Relaxed structures from a DFT study of HCHO adsorbed on bare NiAl(110)

They can include metastable forms and reference structures, such as a clean host or a free molecule. Learned potentials proposed many of the starting structures, and made any amorphous part.

A slab (Al32CH2Ni32O), relaxed in r2SCAN+rVV10 with the first 32 atoms held:
68
Lattice="11.4299 0 0 -5.7149 8.0822 0 0 0 23" pbc="T T F"
Al 1.429 0 5
Al 4.286 0 5
Al 7.144 0 5
Al 10.001 0 5
Ni 0 2.021 5
Ni 2.857 2.021 5
Ni 5.715 2.021 5
Ni 8.572 2.021 5
Al -1.429 4.041 5
Al 1.429 4.041 5
Al 4.286 4.041 5
Al 7.144 4.041 5
Ni -2.857 6.062 5
Ni 0 6.062 5
Ni 2.857 6.062 5
Ni 5.715 6.062 5
Ni 0 0 7.021
Ni 2.857 0 7.021
Ni 5.715 0 7.021
Ni 8.572 0 7.021
Al -1.429 2.021 7.021
Al 1.429 2.021 7.021
Al 4.286 2.021 7.021
Al 7.144 2.021 7.021
Ni -2.857 4.041 7.021
Ni 0 4.041 7.021
Ni 2.857 4.041 7.021
Ni 5.715 4.041 7.021
Al -4.286 6.062 7.021
Al -1.429 6.062 7.021
Al 1.429 6.062 7.021
Al 4.286 6.062 7.021
Al 1.426 -0.001 9.012
Al 4.289 -0.001 9.011
Al 7.13 0.031 9.034
Al 10.015 0.031 9.034
Ni 0.034 2.046 9.033
Ni 5.681 2.046 9.033
Ni 8.572 2.034 9.029
Al -1.425 4.043 9.031
Al 7.14 4.043 9.031
Ni -2.857 6.043 8.996
Ni -0.001 6.066 9
Ni 2.857 6.104 9.006
Ni 5.716 6.066 9
Ni 2.857 2.019 9.072
Al 1.459 4.061 9.071
Al 4.255 4.061 9.072
Ni 0.04 0.043 10.935
Ni 5.675 0.043 10.935
Ni 8.573 0.069 10.923
Ni -2.858 4.05 10.941
Ni -0.015 4.057 10.928
Ni 5.73 4.057 10.927
Ni -2.857 7.999 10.855
Ni 2.857 4.368 11.075
Al -1.423 6.064 11.143
Al 7.138 6.064 11.143
Al 1.383 6.181 11.125
Al 4.332 6.181 11.124
Al -1.406 2.047 11.155
Al 1.464 2.007 11.208
Al 4.252 2.007 11.208
Al 7.121 2.046 11.155
O 2.857 2.289 12.484
C 2.857 3.693 12.884
H 1.962 3.895 13.471
H 3.751 3.897 13.471

A slab (Al32CH2Ni32O), relaxed in r2SCAN+rVV10 with the first 32 atoms held:
68
Lattice="11.4299 0 0 -5.7149 8.0822 0 0 0 23" pbc="T T F"
Al 1.429 0 5
Al 4.286 0 5
Al 7.144 0 5
Al 10.001 0 5
Ni 0 2.021 5
Ni 2.857 2.021 5
Ni 5.715 2.021 5
Ni 8.572 2.021 5
Al -1.429 4.041 5
Al 1.429 4.041 5
Al 4.286 4.041 5
Al 7.144 4.041 5
Ni -2.857 6.062 5
Ni 0 6.062 5
Ni 2.857 6.062 5
Ni 5.715 6.062 5
Ni 0 0 7.021
Ni 2.857 0 7.021
Ni 5.715 0 7.021
Ni 8.572 0 7.021
Al -1.429 2.021 7.021
Al 1.429 2.021 7.021
Al 4.286 2.021 7.021
Al 7.144 2.021 7.021
Ni -2.857 4.041 7.021
Ni 0 4.041 7.021
Ni 2.857 4.041 7.021
Ni 5.715 4.041 7.021
Al -4.286 6.062 7.021
Al -1.429 6.062 7.021
Al 1.429 6.062 7.021
Al 4.286 6.062 7.021
Al 1.444 0.025 9.021
Ni -0.022 2.019 9.013
Ni 5.728 1.997 9.007
Ni 8.555 1.997 9.006
Al -1.464 4.039 9.013
Al 4.33 4.045 9.01
Al 7.146 4.037 9.013
Ni -2.869 6.082 9.006
Ni 5.748 6.082 8.998
Al -1.432 8.081 9.037
Al 1.416 8.063 9.027
Al 4.286 8.071 9.025
Ni 2.858 2.06 9.074
Al 1.423 4.037 9.112
Ni 0.01 6.02 9.098
Ni 2.845 6.046 9.073
Ni 0.038 0.036 10.92
Ni 8.514 4.025 10.931
Ni 5.789 4.055 10.939
Ni 2.843 8.044 10.921
Ni -0.008 8.057 10.947
Ni 2.833 0.051 10.952
Ni -0.223 3.929 11.021
Ni 3.124 4.063 10.974
Al 9.919 1.95 11.124
Al 4.337 2.008 11.148
Al 1.379 2.079 11.134
Al -1.487 6.074 11.128
Al 4.393 6.123 11.105
Al 7.13 1.986 11.154
Al -4.264 6.088 11.15
Al 1.427 6.09 11.22
O 1.92 4.829 12.438
C 0.968 3.786 12.654
H 1.474 2.976 13.215
H 0.16 4.105 13.326

A slab (Al32CH2Ni32O), relaxed in r2SCAN+rVV10 with the first 32 atoms held:
68
Lattice="11.4299 0 0 -5.7149 8.0822 0 0 0 23" pbc="T T F"
Al 1.429 0 5
Al 4.286 0 5
Al 7.144 0 5
Al 10.001 0 5
Ni 0 2.021 5
Ni 2.857 2.021 5
Ni 5.715 2.021 5
Ni 8.572 2.021 5
Al -1.429 4.041 5
Al 1.429 4.041 5
Al 4.286 4.041 5
Al 7.144 4.041 5
Ni -2.857 6.062 5
Ni 0 6.062 5
Ni 2.857 6.062 5
Ni 5.715 6.062 5
Ni 0 0 7.021
Ni 2.857 0 7.021
Ni 5.715 0 7.021
Ni 8.572 0 7.021
Al -1.429 2.021 7.021
Al 1.429 2.021 7.021
Al 4.286 2.021 7.021
Al 7.144 2.021 7.021
Ni -2.857 4.041 7.021
Ni 0 4.041 7.021
Ni 2.857 4.041 7.021
Ni 5.715 4.041 7.021
Al -4.286 6.062 7.021
Al -1.429 6.062 7.021
Al 1.429 6.062 7.021
Al 4.286 6.062 7.021
Al 4.301 0.025 9.02
Ni -0.018 1.997 9.006
Ni 2.836 2.019 9.013
Ni 8.585 1.996 9.007
Al -1.427 4.037 9.014
Al 1.394 4.039 9.013
Al 7.187 4.045 9.011
Ni -2.825 6.082 8.998
Ni -0.011 6.082 9.005
Al -4.286 8.071 9.025
Al 1.426 8.08 9.037
Al 4.273 8.063 9.027
Ni 5.715 2.06 9.074
Al 4.281 4.037 9.112
Ni 2.868 6.019 9.099
Ni 5.703 6.046 9.073
Ni 2.896 0.036 10.919
Ni -0.059 4.025 10.931
Ni -2.784 4.055 10.94
Ni 5.7 8.044 10.922
Ni 2.85 8.057 10.947
Ni 5.69 0.052 10.952
Ni 2.633 3.929 11.021
Ni 5.982 4.063 10.974
Al 1.346 1.949 11.124
Al 7.195 2.007 11.148
Al 4.236 2.079 11.134
Al -4.179 6.123 11.105
Al -1.407 6.088 11.15
Al 1.37 6.074 11.128
Al 9.987 1.986 11.153
Al 4.284 6.09 11.219
O 4.777 4.829 12.437
C 3.826 3.785 12.654
H 4.332 2.977 13.217
H 3.017 4.106 13.324

A slab (Al32CH2Ni32O), relaxed in rev-vdW-DF2 with the first 32 atoms held:
68
Lattice="11.5225 0 0 -5.7612 8.1476 0 0 0 23.1863" pbc="T T F"
Al 1.441 0 5.04
Al 4.321 0 5.04
Al 7.202 0 5.04
Al 10.082 0 5.04
Ni 0 2.037 5.04
Ni 2.88 2.037 5.04
Ni 5.761 2.037 5.04
Ni 8.641 2.037 5.04
Al -1.441 4.074 5.04
Al 1.441 4.074 5.04
Al 4.321 4.074 5.04
Al 7.202 4.074 5.04
Ni -2.88 6.111 5.04
Ni 0 6.111 5.04
Ni 2.88 6.111 5.04
Ni 5.761 6.111 5.04
Ni 0 0 7.078
Ni 2.88 0 7.078
Ni 5.761 0 7.078
Ni 8.641 0 7.078
Al -1.441 2.037 7.078
Al 1.441 2.037 7.078
Al 4.321 2.037 7.078
Al 7.202 2.037 7.078
Ni -2.88 4.074 7.078
Ni 0 4.074 7.078
Ni 2.88 4.074 7.078
Ni 5.761 4.074 7.078
Al -4.321 6.111 7.078
Al -1.441 6.111 7.078
Al 1.441 6.111 7.078
Al 4.321 6.111 7.078
Al 7.187 0.032 9.109
Al 10.097 0.032 9.109
Ni 8.641 2.05 9.1
Ni 0.034 2.063 9.1
Ni 5.727 2.063 9.1
Al -1.437 4.075 9.105
Al 1.472 4.093 9.146
Al 4.288 4.093 9.147
Al 7.199 4.075 9.105
Ni -2.88 6.091 9.063
Ni 0 6.114 9.069
Ni 5.762 6.114 9.069
Ni 2.88 6.156 9.076
Al -4.326 8.146 9.084
Al -1.435 8.146 9.083
Ni 2.88 2.037 9.155
Ni -2.88 8.055 10.939
Ni 0.042 0.045 11.03
Ni 5.719 0.045 11.03
Ni 8.642 0.075 11.016
Ni -2.881 4.081 11.033
Ni -0.016 4.086 11.018
Ni 5.777 4.086 11.017
Ni 2.88 4.425 11.155
Al -1.435 6.109 11.244
Al 7.196 6.109 11.244
Al 1.388 6.237 11.225
Al 4.373 6.237 11.224
Al 1.476 2.02 11.307
Al 4.286 2.02 11.307
Al -1.416 2.064 11.257
Al 7.178 2.063 11.257
O 2.88 2.32 12.596
C 2.88 3.732 12.979
H 1.978 3.946 13.567
H 3.781 3.948 13.567

A slab (Al32CH2Ni32O), relaxed in vdW-DF2 with the first 32 atoms held:
68
Lattice="11.7522 0 0 -5.8761 8.3101 0 0 0 23.6486" pbc="T T F"
Al 1.469 0 5.141
Al 4.407 0 5.141
Al 7.346 0 5.141
Al 10.283 0 5.141
Ni 0 2.078 5.141
Ni 2.938 2.078 5.141
Ni 5.876 2.078 5.141
Ni 8.814 2.078 5.141
Al -1.469 4.155 5.141
Al 1.469 4.155 5.141
Al 4.407 4.155 5.141
Al 7.346 4.155 5.141
Ni -2.938 6.233 5.141
Ni 0 6.233 5.141
Ni 2.938 6.233 5.141
Ni 5.876 6.233 5.141
Ni 0 0 7.219
Ni 2.938 0 7.219
Ni 5.876 0 7.219
Ni 8.814 0 7.219
Al -1.469 2.078 7.219
Al 1.469 2.078 7.219
Al 4.407 2.078 7.219
Al 7.346 2.078 7.219
Ni -2.938 4.155 7.219
Ni 0 4.155 7.219
Ni 2.938 4.155 7.219
Ni 5.876 4.155 7.219
Al -4.407 6.233 7.219
Al -1.469 6.233 7.219
Al 1.469 6.233 7.219
Al 4.407 6.233 7.219
Ni -2.936 6.21 9.231
Ni 0.001 6.233 9.239
Ni 5.874 6.234 9.234
Al 7.327 0.039 9.298
Al 10.302 0.043 9.301
Ni 0.042 2.113 9.266
Ni 2.938 2.07 9.322
Ni 5.835 2.109 9.268
Ni 8.813 2.094 9.269
Al -1.467 4.157 9.289
Al 7.344 4.157 9.29
Ni 2.939 6.289 9.257
Al -4.414 8.305 9.267
Al -1.462 8.304 9.266
Al 1.52 4.181 9.367
Al 4.359 4.178 9.367
Ni 8.811 0.096 11.25
Ni -0.04 4.16 11.247
Ni 5.917 4.164 11.248
Ni -2.937 8.198 11.158
Ni 0.059 0.062 11.268
Ni 5.824 0.059 11.267
Ni -2.938 4.164 11.269
Ni 2.946 4.647 11.449
Al 4.382 2.046 11.531
Al -1.446 2.109 11.491
Al 1.501 2.054 11.528
Al 7.318 2.109 11.501
Al -4.405 6.229 11.475
Al -1.463 6.231 11.482
Al 1.374 6.397 11.466
Al 4.5 6.406 11.461
O 2.941 2.41 12.759
C 2.952 3.831 13.252
H 3.851 3.972 13.848
H 2.063 3.983 13.86

A slab (Al32CH2Ni32O), relaxed in RPBE with the first 32 atoms held:
68
Lattice="11.6665 0 0 -5.8332 8.2494 0 0 0 23.4761" pbc="T T F"
Al 1.459 0 5.104
Al 4.375 0 5.104
Al 7.292 0 5.104
Al 10.208 0 5.104
Ni 0 2.063 5.104
Ni 2.916 2.063 5.104
Ni 5.833 2.063 5.104
Ni 8.749 2.063 5.104
Al -1.459 4.125 5.104
Al 1.459 4.125 5.104
Al 4.375 4.125 5.104
Al 7.292 4.125 5.104
Ni -2.916 6.188 5.104
Ni 0 6.188 5.104
Ni 2.916 6.188 5.104
Ni 5.833 6.188 5.104
Ni 0 0 7.166
Ni 2.916 0 7.166
Ni 5.833 0 7.166
Ni 8.749 0 7.166
Al -1.459 2.063 7.166
Al 1.459 2.063 7.166
Al 4.375 2.063 7.166
Al 7.292 2.063 7.166
Ni -2.916 4.125 7.166
Ni 0 4.125 7.166
Ni 2.916 4.125 7.166
Ni 5.833 4.125 7.166
Al -4.375 6.188 7.166
Al -1.459 6.188 7.166
Al 1.459 6.188 7.166
Al 4.375 6.188 7.166
Al 7.277 0.032 9.227
Al 10.223 0.032 9.227
Ni 0.035 2.09 9.214
Ni 5.798 2.09 9.214
Ni 8.749 2.074 9.21
Al -1.457 4.126 9.223
Al 7.291 4.126 9.223
Ni -2.916 6.17 9.175
Ni 0 6.189 9.178
Ni 2.916 6.229 9.192
Ni 5.834 6.189 9.178
Al -4.381 8.249 9.202
Al -1.453 8.249 9.201
Ni 2.916 2.063 9.267
Al 1.49 4.145 9.265
Al 4.343 4.145 9.267
Ni -2.916 8.159 11.084
Ni 0.042 0.048 11.179
Ni 5.791 0.048 11.179
Ni 8.751 0.071 11.166
Ni -2.917 4.133 11.184
Ni -0.02 4.138 11.166
Ni 5.854 4.138 11.165
Ni 2.916 4.464 11.317
Al 1.406 6.308 11.342
Al 4.427 6.308 11.341
Al -1.436 2.089 11.375
Al 1.503 2.053 11.436
Al 4.331 2.053 11.436
Al 7.269 2.088 11.375
Al -1.453 6.188 11.36
Al 7.286 6.188 11.36
O 2.916 2.335 12.77
C 2.916 3.751 13.152
H 2.015 3.971 13.737
H 3.816 3.973 13.737
